Relaxed structures from a DFT study of atomic Cl adsorbed on Si-terminated CoSi2(111) precovered with 10.8 O per nm²

They can include metastable forms and reference structures, such as a clean host or a free molecule. Learned potentials proposed many of the starting structures, and made any amorphous part.

A slab (Co36O12Si72), relaxed in rev-vdW-DF2 with the first 54 atoms held:
120
Lattice="11.3475 0 0 -5.6737 9.8272 0 0 0 25" pbc="T T F"
Si 0 2.184 6
Si 3.783 2.184 6
Si 7.565 2.184 6
Si -1.891 5.46 6
Si 1.891 5.46 6
Si 5.674 5.46 6
Si -3.782 8.735 6
Si 0 8.735 6
Si 3.783 8.735 6
Co 1.891 1.092 6.772
Co 5.674 1.092 6.772
Co 9.456 1.092 6.772
Co 0 4.368 6.772
Co 3.783 4.368 6.772
Co 7.565 4.368 6.772
Co -1.891 7.643 6.772
Co 1.891 7.643 6.772
Co 5.674 7.643 6.772
Si 0 0 7.544
Si 3.783 0 7.544
Si 7.565 0 7.544
Si -1.891 3.276 7.544
Si 1.891 3.276 7.544
Si 5.674 3.276 7.544
Si -3.783 6.552 7.544
Si 0 6.552 7.544
Si 3.783 6.552 7.544
Si 1.891 1.092 9.088
Si 5.674 1.092 9.088
Si 9.456 1.092 9.088
Si 0 4.368 9.088
Si 3.783 4.368 9.088
Si 7.565 4.368 9.088
Si -1.891 7.643 9.088
Si 1.891 7.643 9.088
Si 5.674 7.643 9.088
Co 0 0 9.861
Co 3.783 0 9.861
Co 7.565 0 9.861
Co -1.891 3.276 9.861
Co 1.891 3.276 9.861
Co 5.674 3.276 9.861
Co -3.783 6.552 9.861
Co 0 6.552 9.861
Co 3.783 6.552 9.861
Si 0 2.184 10.633
Si 3.783 2.184 10.633
Si 7.565 2.184 10.633
Si -1.891 5.46 10.633
Si 1.891 5.46 10.633
Si 5.674 5.46 10.633
Si -3.782 8.735 10.633
Si 0 8.735 10.633
Si 3.783 8.735 10.633
Si 7.601 0.021 12.171
Si 11.334 0.012 12.183
Si -1.83 3.286 12.163
Si 1.946 3.292 12.172
Si 5.779 3.266 12.192
Si -0.028 6.517 12.182
Si 3.786 6.528 12.186
Si 7.554 6.514 12.188
Si -1.885 9.812 12.174
Co 0.046 2.241 12.92
Co 3.857 2.197 12.918
Co 0.021 8.726 12.912
Co 7.721 2.194 13.014
Co -1.922 5.412 12.993
Co 5.665 5.435 12.974
Co 1.875 5.46 12.96
Co -3.813 8.712 12.955
Co 3.761 8.717 12.955
Si 1.935 1.109 13.64
Si 5.74 1.11 13.648
Si -1.901 7.624 13.667
Si 1.854 7.625 13.743
Si 3.772 4.366 13.763
Si 5.651 7.581 13.794
Si 9.61 1.081 13.874
Si -0.032 4.384 13.851
Si 7.523 4.396 13.869
Si 3.823 2.148 15.203
Si 0.18 2.219 15.2
Si 7.603 2.275 15.239
Si 1.785 5.559 15.231
Si 3.683 8.616 15.167
Si 0.03 8.714 15.163
Si -1.946 5.369 15.336
Si 5.575 5.423 15.347
Si -3.856 8.586 15.255
Co 1.92 0.955 15.936
Co 5.891 1.032 15.868
Co -1.856 7.702 15.898
Co 3.509 4.317 16.045
Co 10.412 0.467 16.081
Co 5.456 7.715 16.146
Co 0.045 4.412 16.204
Co 1.824 7.694 16.192
Co 7.493 4.311 16.285
Si 3.846 0.045 16.531
Si 3.696 6.426 16.697
Si -0.115 6.571 16.869
Si 8.288 0.548 17.032
O 1.751 3.888 17.19
Si 9.019 3.2 17.478
Si 4.824 2.522 17.589
O 1.984 9.012 17.612
O 5.324 9.146 17.566
O 4.94 0.776 17.662
O 6.162 3.356 17.668
O 7.4 5.837 17.68
Si -3.114 7.185 17.672
Si 2.062 2.375 17.768
O -0.856 3.7 17.793
Si -4.523 9.783 17.845
O -1.398 7.062 17.908
O 8.644 1.738 18.16
O -3.646 8.509 18.514
O 3.512 2.684 18.558
O 1.201 1.346 18.783

A slab (Co36O12Si72), relaxed in rev-vdW-DF2 with the first 54 atoms held:
120
Lattice="11.3475 0 0 -5.6737 9.8272 0 0 0 25" pbc="T T F"
Si 0 2.184 6
Si 3.783 2.184 6
Si 7.565 2.184 6
Si -1.891 5.46 6
Si 1.891 5.46 6
Si 5.674 5.46 6
Si -3.782 8.735 6
Si 0 8.735 6
Si 3.783 8.735 6
Co 1.891 1.092 6.772
Co 5.674 1.092 6.772
Co 9.456 1.092 6.772
Co 0 4.368 6.772
Co 3.783 4.368 6.772
Co 7.565 4.368 6.772
Co -1.891 7.643 6.772
Co 1.891 7.643 6.772
Co 5.674 7.643 6.772
Si 0 0 7.544
Si 3.783 0 7.544
Si 7.565 0 7.544
Si -1.891 3.276 7.544
Si 1.891 3.276 7.544
Si 5.674 3.276 7.544
Si -3.783 6.552 7.544
Si 0 6.552 7.544
Si 3.783 6.552 7.544
Si 1.891 1.092 9.088
Si 5.674 1.092 9.088
Si 9.456 1.092 9.088
Si 0 4.368 9.088
Si 3.783 4.368 9.088
Si 7.565 4.368 9.088
Si -1.891 7.643 9.088
Si 1.891 7.643 9.088
Si 5.674 7.643 9.088
Co 0 0 9.861
Co 3.783 0 9.861
Co 7.565 0 9.861
Co -1.891 3.276 9.861
Co 1.891 3.276 9.861
Co 5.674 3.276 9.861
Co -3.783 6.552 9.861
Co 0 6.552 9.861
Co 3.783 6.552 9.861
Si 0 2.184 10.633
Si 3.783 2.184 10.633
Si 7.565 2.184 10.633
Si -1.891 5.46 10.633
Si 1.891 5.46 10.633
Si 5.674 5.46 10.633
Si -3.782 8.735 10.633
Si 0 8.735 10.633
Si 3.783 8.735 10.633
Si 7.585 0.036 12.174
Si -1.857 3.262 12.172
Si 1.922 3.281 12.179
Si 5.747 3.305 12.197
Si 0.008 6.491 12.194
Si 3.781 6.538 12.19
Si 7.569 6.483 12.188
Si -1.859 9.824 12.169
Si 5.652 9.813 12.173
Co 0.019 2.178 12.932
Co 3.852 2.222 12.904
Co -3.797 8.7 12.902
Co 0.034 8.717 12.907
Co 7.628 2.217 12.99
Co -1.896 5.383 13.008
Co 1.899 5.431 12.995
Co 5.662 5.464 12.994
Co 3.744 8.735 12.954
Si 1.948 1.084 13.573
Si -1.886 7.611 13.595
Si 5.711 1.103 13.682
Si 5.643 7.651 13.741
Si 9.501 1.126 13.813
Si 1.88 7.596 13.773
Si 0.001 4.324 13.861
Si 3.799 4.381 13.85
Si 7.53 4.38 13.905
Si 0.216 2.083 15.194
Si 3.814 2.268 15.189
Si -3.744 8.586 15.193
Si 0.11 8.713 15.174
Si 3.622 8.795 15.178
Si 7.637 2.185 15.264
Si 1.887 5.477 15.293
Si 5.649 5.614 15.334
Si -1.852 5.257 15.363
Co 2.05 0.951 15.825
Co -1.8 7.603 15.797
Co 5.758 1.028 15.981
Co 5.507 7.917 16.041
Co 9.792 0.944 16.139
Co 0.175 4.243 16.188
Co 3.728 4.457 16.234
Co 1.832 7.612 16.174
Co 7.534 4.378 16.29
Si -1.793 9.78 16.33
Si -0.113 6.444 16.853
Si 3.814 6.768 16.867
O -0.912 2.761 17.26
Si 8.82 2.903 17.349
O 1.791 3.78 17.292
Si 7.338 0.475 17.377
Si 5.096 2.527 17.395
O 5.884 3.906 17.396
O 5.239 9.428 17.367
Si -3.061 7.208 17.602
Si 1.127 0 17.704
Si 2.243 2.273 17.704
O 7.492 5.847 17.656
O 1.987 8.788 17.763
O 3.73 5.55 17.875
O -1.35 7.099 17.886
O 8.196 1.621 18.261
O 3.782 2.39 18.376
O -3.734 8.503 18.368
O 1.345 1.302 18.725

A slab (Co36O12Si72), relaxed in rev-vdW-DF2 with the first 54 atoms held:
120
Lattice="11.3475 0 0 -5.6737 9.8272 0 0 0 25" pbc="T T F"
Si 0 2.184 6
Si 3.783 2.184 6
Si 7.565 2.184 6
Si -1.891 5.46 6
Si 1.891 5.46 6
Si 5.674 5.46 6
Si -3.782 8.735 6
Si 0 8.735 6
Si 3.783 8.735 6
Co 1.891 1.092 6.772
Co 5.674 1.092 6.772
Co 9.456 1.092 6.772
Co 0 4.368 6.772
Co 3.783 4.368 6.772
Co 7.565 4.368 6.772
Co -1.891 7.643 6.772
Co 1.891 7.643 6.772
Co 5.674 7.643 6.772
Si 0 0 7.544
Si 3.783 0 7.544
Si 7.565 0 7.544
Si -1.891 3.276 7.544
Si 1.891 3.276 7.544
Si 5.674 3.276 7.544
Si -3.783 6.552 7.544
Si 0 6.552 7.544
Si 3.783 6.552 7.544
Si 1.891 1.092 9.088
Si 5.674 1.092 9.088
Si 9.456 1.092 9.088
Si 0 4.368 9.088
Si 3.783 4.368 9.088
Si 7.565 4.368 9.088
Si -1.891 7.643 9.088
Si 1.891 7.643 9.088
Si 5.674 7.643 9.088
Co 0 0 9.861
Co 3.783 0 9.861
Co 7.565 0 9.861
Co -1.891 3.276 9.861
Co 1.891 3.276 9.861
Co 5.674 3.276 9.861
Co -3.783 6.552 9.861
Co 0 6.552 9.861
Co 3.783 6.552 9.861
Si 0 2.184 10.633
Si 3.783 2.184 10.633
Si 7.565 2.184 10.633
Si -1.891 5.46 10.633
Si 1.891 5.46 10.633
Si 5.674 5.46 10.633
Si -3.782 8.735 10.633
Si 0 8.735 10.633
Si 3.783 8.735 10.633
Si 7.59 0.028 12.175
Si -1.81 3.277 12.174
Si 1.946 3.281 12.17
Si 5.75 3.297 12.18
Si -0.042 6.536 12.199
Si 3.772 6.526 12.183
Si 7.558 6.501 12.193
Si -1.874 9.814 12.172
Si 5.686 9.801 12.179
Co 0.076 2.191 12.938
Co 3.867 2.204 12.934
Co 7.667 2.236 12.947
Co 1.851 5.455 12.945
Co -3.782 8.687 12.933
Co 3.764 8.717 12.943
Co 0.01 8.751 12.938
Co -1.93 5.411 13.003
Co 5.654 5.456 12.986
Si 1.953 1.075 13.632
Si 5.776 1.135 13.695
Si 9.543 1.103 13.723
Si 3.758 4.38 13.749
Si -1.891 7.613 13.721
Si 1.865 7.628 13.745
Si -0.052 4.339 13.846
Si 5.65 7.617 13.796
Si 7.504 4.374 13.905
Si 0.26 2.101 15.222
Si 3.952 2.18 15.226
Si 7.84 2.177 15.222
Si 1.739 5.53 15.199
Si -3.928 8.64 15.216
Si 3.688 8.665 15.176
Si 0.065 8.8 15.209
Si 5.525 5.413 15.343
Si -1.991 5.376 15.372
Co 2.158 0.957 15.897
Co 5.972 1.13 15.947
Co 9.771 0.913 15.975
Co 3.46 4.316 16.013
Co -1.86 7.744 16.004
Co 1.85 7.617 16.134
Co 5.49 7.683 16.142
Co -0.009 4.381 16.189
Co 7.462 4.275 16.285
Si -0.111 6.602 16.65
Si 3.943 0.009 16.758
Si 3.596 6.373 16.884
O 1.721 3.888 17.142
Si 7.807 0.424 17.178
O 5.133 9.583 17.165
Si 8.97 2.99 17.379
Si -3.459 7.276 17.456
Si 4.835 2.636 17.604
Si 0.985 0.089 17.663
O 5.039 0.886 17.75
Si 2.098 2.392 17.719
O 6.194 3.427 17.717
O -0.919 3.537 17.708
O 7.495 5.757 17.683
O 1.946 8.768 17.738
O 4.748 6.987 17.798
O 8.486 1.598 18.186
O -4.09 8.513 18.378
O 3.505 2.747 18.564
O 1.129 1.423 18.669

A slab (ClCo36O12Si72), relaxed in rev-vdW-DF2 with the first 54 atoms held:
121
Lattice="11.3475 0 0 -5.6737 9.8272 0 0 0 27.5" pbc="T T F"
Si 0 2.184 6
Si 3.783 2.184 6
Si 7.565 2.184 6
Si -1.891 5.46 6
Si 1.891 5.46 6
Si 5.674 5.46 6
Si -3.782 8.735 6
Si 0 8.735 6
Si 3.783 8.735 6
Co 1.891 1.092 6.772
Co 5.674 1.092 6.772
Co 9.456 1.092 6.772
Co 0 4.368 6.772
Co 3.783 4.368 6.772
Co 7.565 4.368 6.772
Co -1.891 7.643 6.772
Co 1.891 7.643 6.772
Co 5.674 7.643 6.772
Si 0 0 7.544
Si 3.783 0 7.544
Si 7.565 0 7.544
Si -1.891 3.276 7.544
Si 1.891 3.276 7.544
Si 5.674 3.276 7.544
Si -3.783 6.552 7.544
Si 0 6.552 7.544
Si 3.783 6.552 7.544
Si 1.891 1.092 9.088
Si 5.674 1.092 9.088
Si 9.456 1.092 9.088
Si 0 4.368 9.088
Si 3.783 4.368 9.088
Si 7.565 4.368 9.088
Si -1.891 7.643 9.088
Si 1.891 7.643 9.088
Si 5.674 7.643 9.088
Co 0 0 9.861
Co 3.783 0 9.861
Co 7.565 0 9.861
Co -1.891 3.276 9.861
Co 1.891 3.276 9.861
Co 5.674 3.276 9.861
Co -3.783 6.552 9.861
Co 0 6.552 9.861
Co 3.783 6.552 9.861
Si 0 2.184 10.633
Si 3.783 2.184 10.633
Si 7.565 2.184 10.633
Si -1.891 5.46 10.633
Si 1.891 5.46 10.633
Si 5.674 5.46 10.633
Si -3.782 8.735 10.633
Si 0 8.735 10.633
Si 3.783 8.735 10.633
Si 7.585 0.035 12.181
Si 1.91 3.242 12.166
Si 9.437 3.232 12.203
Si 5.727 3.271 12.191
Si -3.766 6.545 12.176
Si 0.048 6.525 12.152
Si 3.808 6.584 12.175
Si -1.915 9.816 12.172
Si 5.671 9.797 12.187
Co -1.803 5.417 12.91
Co 1.945 5.434 12.877
Co 5.671 5.467 12.93
Co -3.803 8.717 12.931
Co 0.002 8.699 12.925
Co 0.03 2.144 12.974
Co 3.799 2.195 12.963
Co 3.774 8.74 13.033
Co 7.556 2.239 13.36
Si 5.632 1.024 13.567
Si 9.517 1.11 13.699
Si 0.077 4.279 13.749
Si 7.612 4.531 13.749
Si -1.889 7.64 13.681
Si 1.855 7.611 13.739
Si 1.92 1.088 13.786
Si 3.807 4.349 13.791
Si 5.647 7.668 13.911
Si 1.894 5.451 15.04
Si -1.616 5.488 15.134
Si 3.952 2.132 15.245
Si 5.571 5.454 15.166
Si -3.793 8.76 15.188
Si 3.234 9.049 15.219
Si -0.057 8.568 15.279
Si -0.009 2.111 15.401
Si 7.112 2.989 15.605
Co 6.012 1.075 15.799
Co 8.859 1.569 15.844
Co -2.087 7.461 16.01
Co 2.007 0.997 16.133
Co 0.256 4.361 16.112
Co 7.674 5.138 16.081
Co 1.63 7.35 16.12
Co 3.663 4.846 16.2
Co 6.354 7.211 16.239
Si -2.013 3.591 16.701
Si -1.816 9.555 16.741
O 2.034 4.126 17.322
O 3.498 6.611 17.272
Si 3.818 8.195 17.279
Si 2.77 2.685 17.353
O 5.414 8.578 17.527
Si 7.84 0.712 17.602
O 0.628 6.655 17.591
Si -0.908 6.208 17.699
O 7.114 6.204 17.715
O -0.98 4.44 17.783
Si 5.33 1.467 17.934
Si -4.707 9.741 17.888
Si -3.067 7.323 18.097
O 4.49 0.069 18.257
O 4.201 2.664 18.26
O 2.843 9.165 18.252
O 6.797 1.403 18.73
O -3.722 8.682 18.746
O -1.85 6.65 19.004
Cl 0.083 1.127 19.327

A slab (Co36O12Si72), relaxed in rev-vdW-DF2 with the first 54 atoms held:
120
Lattice="11.3475 0 0 -5.6737 9.8272 0 0 0 27.5" pbc="T T F"
Si 0 2.184 6
Si 3.783 2.184 6
Si 7.565 2.184 6
Si -1.891 5.46 6
Si 1.891 5.46 6
Si 5.674 5.46 6
Si -3.782 8.735 6
Si 0 8.735 6
Si 3.783 8.735 6
Co 1.891 1.092 6.772
Co 5.674 1.092 6.772
Co 9.456 1.092 6.772
Co 0 4.368 6.772
Co 3.783 4.368 6.772
Co 7.565 4.368 6.772
Co -1.891 7.643 6.772
Co 1.891 7.643 6.772
Co 5.674 7.643 6.772
Si 0 0 7.544
Si 3.783 0 7.544
Si 7.565 0 7.544
Si -1.891 3.276 7.544
Si 1.891 3.276 7.544
Si 5.674 3.276 7.544
Si -3.783 6.552 7.544
Si 0 6.552 7.544
Si 3.783 6.552 7.544
Si 1.891 1.092 9.088
Si 5.674 1.092 9.088
Si 9.456 1.092 9.088
Si 0 4.368 9.088
Si 3.783 4.368 9.088
Si 7.565 4.368 9.088
Si -1.891 7.643 9.088
Si 1.891 7.643 9.088
Si 5.674 7.643 9.088
Co 0 0 9.861
Co 3.783 0 9.861
Co 7.565 0 9.861
Co -1.891 3.276 9.861
Co 1.891 3.276 9.861
Co 5.674 3.276 9.861
Co -3.783 6.552 9.861
Co 0 6.552 9.861
Co 3.783 6.552 9.861
Si 0 2.184 10.633
Si 3.783 2.184 10.633
Si 7.565 2.184 10.633
Si -1.891 5.46 10.633
Si 1.891 5.46 10.633
Si 5.674 5.46 10.633
Si -3.782 8.735 10.633
Si 0 8.735 10.633
Si 3.783 8.735 10.633
Si 7.593 0.026 12.181
Si 1.903 3.242 12.162
Si 9.437 3.234 12.196
Si 5.717 3.271 12.192
Si -3.77 6.548 12.177
Si 0.045 6.529 12.152
Si 3.807 6.575 12.169
Si -1.906 9.817 12.173
Si 5.678 9.799 12.183
Co -1.81 5.418 12.911
Co 1.938 5.437 12.871
Co 5.667 5.47 12.94
Co -3.796 8.726 12.932
Co 0.013 8.701 12.933
Co 0.025 2.143 12.97
Co 3.78 2.192 12.979
Co 3.797 8.725 13.03
Co 7.556 2.232 13.325
Si 5.629 1.032 13.57
Si 9.51 1.102 13.686
Si 0.07 4.28 13.736
Si 7.601 4.521 13.742
Si -1.882 7.636 13.68
Si 1.872 7.612 13.745
Si 1.907 1.088 13.801
Si 3.8 4.355 13.778
Si 5.667 7.66 13.928
Si 1.879 5.436 15.028
Si -1.617 5.48 15.134
Si 5.541 5.444 15.19
Si -3.754 8.753 15.173
Si 3.32 9.014 15.214
Si 3.933 2.166 15.259
Si -0.035 8.538 15.279
Si -0.042 2.119 15.381
Si 7.103 2.946 15.576
Co 5.949 1.049 15.822
Co 8.86 1.549 15.832
Co -2.08 7.451 16.018
Co 0.25 4.348 16.106
Co 7.665 5.097 16.058
Co 1.653 7.326 16.12
Co 1.976 1.013 16.161
Co 3.63 4.805 16.196
Co 6.439 7.2 16.232
Si -2.027 3.57 16.684
Si -1.745 9.575 16.715
O 3.474 6.587 17.267
Si 3.775 8.174 17.303
Si 2.766 2.693 17.376
O 2.013 4.12 17.356
Si 7.76 0.687 17.555
O 0.651 6.616 17.588
Si -4.616 9.458 17.612
Si -0.885 6.18 17.692
O 7.141 6.159 17.717
O -0.988 4.408 17.77
O 5.302 8.622 17.768
Si 5.309 1.469 17.968
Si -3.029 7.259 18.105
O 2.727 9.127 18.216
O 4.466 0.068 18.279
O 4.184 2.665 18.298
O 6.786 1.416 18.733
O -3.714 8.625 18.741
O -1.812 6.607 19.018
